Relaxed structures from a DFT study of the aqueous cleavage of the Si-N bond of Si(NHSiH3)2(OH)-NHSiH3 (a cluster model of silicon nitride) by water (helped by NH4⁺); 3 further explicit waters

They can include metastable forms and fragments. Learned potentials proposed many of the starting structures.

The reactants' complex (25 H, 4 N, 5 O and 4 Si atoms, charge +1, singlet), relaxed in B3LYP-D4 in a continuum of water:
38
pbc="F F F"
O -0.058 0.548 1.516
Si -0.37 -0.842 0.686
N -0.89 -0.643 -0.931
Si -2.522 -0.641 -1.499
N 1.07 -1.805 0.587
Si 1.163 -3.207 -0.457
N -1.672 -1.514 1.576
Si -2.424 -0.907 3.012
O 1.275 0.685 -2.621
N 0.517 2.967 -1.099
O 3.023 -0.053 -0.613
O -1.738 2.624 0.625
O 2.192 1.966 0.991
H 0.786 1.049 1.374
H -0.193 -0.325 -1.612
H -3.181 -1.957 -1.303
H -2.493 -0.329 -2.95
H -3.37 0.376 -0.817
H 1.548 -1.936 1.483
H 2.288 -4.047 0.02
H 1.418 -2.788 -1.855
H -0.087 -4.01 -0.435
H -2.022 -2.417 1.255
H -1.484 -0.826 4.161
H -2.989 0.451 2.808
H -3.524 -1.838 3.366
H 0.683 2.195 -1.78
H 1.631 0.707 -3.521
H 3.893 -0.473 -0.693
H -0.422 2.88 -0.655
H 0.605 3.875 -1.564
H 1.226 2.876 -0.347
H -2.557 2.229 0.288
H 2.433 -0.722 -0.183
H -1.255 1.878 1.044
H 2.021 0.4 -2.043
H 2.71 1.301 0.476
H 2.766 2.272 1.709

The products' complex (25 H, 4 N, 5 O and 4 Si atoms, charge +1, singlet), relaxed in B3LYP-D4 in a continuum of water:
38
pbc="F F F"
O 0.729 -0.523 -0.499
Si -0.505 0.335 -1.172
N -0.126 1.983 -1.425
Si 0.901 2.666 -2.638
N -0.797 -0.532 -2.617
Si -0.024 -1.984 -3.165
N 2.152 0.624 1.504
Si 2.362 2.352 1.327
O -1.415 1.184 2.47
N -0.281 -2.583 1.199
O -2.982 -2.054 0.309
O -0.349 -1.082 3.581
O -1.809 0.376 -0.156
H 1.268 -0.075 0.231
H -0.621 2.65 -0.831
H 1.98 1.697 -2.953
H 1.487 3.932 -2.135
H 0.183 2.971 -3.906
H -1.533 -0.173 -3.226
H -0.155 -3.091 -2.183
H 1.426 -1.79 -3.422
H -0.682 -2.387 -4.433
H 1.613 0.339 2.325
H 3.257 2.948 2.355
H 2.947 2.608 -0.008
H 1.024 2.976 1.445
H -0.677 -0.216 3.229
H -1.551 0.956 1.521
H 3.02 0.081 1.503
H 0.221 -1.986 0.51
H -0.844 1.967 2.461
H 0.137 -3.517 1.241
H -3.687 -2.061 0.976
H -3.371 -2.472 -0.476
H -0.236 -2.114 2.134
H 0.492 -0.882 4.02
H -2.282 -0.479 0.002
H -1.272 -2.642 0.904

An intermediate (25 H, 4 N, 5 O and 4 Si atoms, charge +1, singlet), relaxed in B3LYP-D4 in a continuum of water:
38
pbc="F F F"
O -1.016 0.772 -1.106
Si 0.443 0.68 -0.266
N 0.822 2.512 -1.348
Si 0.287 2.445 -3.054
N 0.561 1.631 1.177
Si 0.403 1.044 2.792
N 1.827 0.022 -1.076
Si 2.135 -1.651 -1.361
O -2.62 -1.397 0.914
N 1.167 -2.657 2.233
O -2.135 -1.661 -1.792
O -3.144 1.277 0.581
O 0.107 -0.815 0.563
H -1.392 -0.094 -1.396
H 0.296 3.251 -0.867
H 0.475 1.086 -3.596
H -1.121 2.883 -3.123
H 1.129 3.388 -3.833
H 0.797 2.619 1.113
H -0.914 0.417 3.072
H 0.55 2.219 3.692
H 1.449 0.059 3.177
H 2.471 0.65 -1.551
H 3.217 -1.726 -2.38
H 2.609 -2.399 -0.167
H 0.95 -2.376 -1.891
H -3.017 -1.868 1.661
H 1.806 2.786 -1.257
H -2.399 -1.796 -0.855
H 0.59 -2.674 3.081
H 2.137 -2.45 2.495
H -1.388 -2.264 -1.929
H 1.132 -3.58 1.786
H -2.956 -0.468 0.951
H -2.856 1.832 1.321
H -2.371 1.248 -0.033
H 0.805 -1.913 1.563
H -0.838 -1.032 0.709

An intermediate (25 H, 4 N, 5 O and 4 Si atoms, charge +1, singlet), relaxed in B3LYP-D4 in a continuum of water:
38
pbc="F F F"
O 0.364 -0.708 0.619
Si 0.74 0.884 0.245
N 2.345 1.256 -0.304
Si 2.999 0.934 -1.869
N -0.344 2.121 0.795
Si -1.783 2.671 0.016
N 1.526 0.84 2.225
Si 2.397 -0.68 2.606
O -2.656 -2.541 -0.295
N -2.236 -0.516 -2.236
O -0.012 -2.784 -1.107
O -1.902 -1.269 1.99
O 0.051 0.758 -1.362
H 0.259 -1.356 -0.119
H 3.035 1.577 0.372
H 2.386 1.766 -2.94
H 2.841 -0.486 -2.283
H 4.45 1.247 -1.817
H -0.185 2.541 1.708
H -1.531 3.29 -1.312
H -2.396 3.699 0.897
H -2.784 1.592 -0.195
H 2.1 1.67 2.409
H 3.119 -1.167 1.416
H 1.426 -1.663 3.12
H 3.386 -0.371 3.67
H -0.968 -2.889 -0.903
H -3.402 -3.154 -0.207
H -2.498 -2.153 0.605
H -2.524 -1.243 -1.545
H -2.062 -0.962 -3.142
H -2.985 0.176 -2.344
H 0.025 -2.617 -2.061
H 0.724 0.929 2.859
H -1.029 -1.033 1.583
H -1.685 -1.848 2.737
H -1.357 -0.041 -1.899
H 0.165 1.529 -1.936
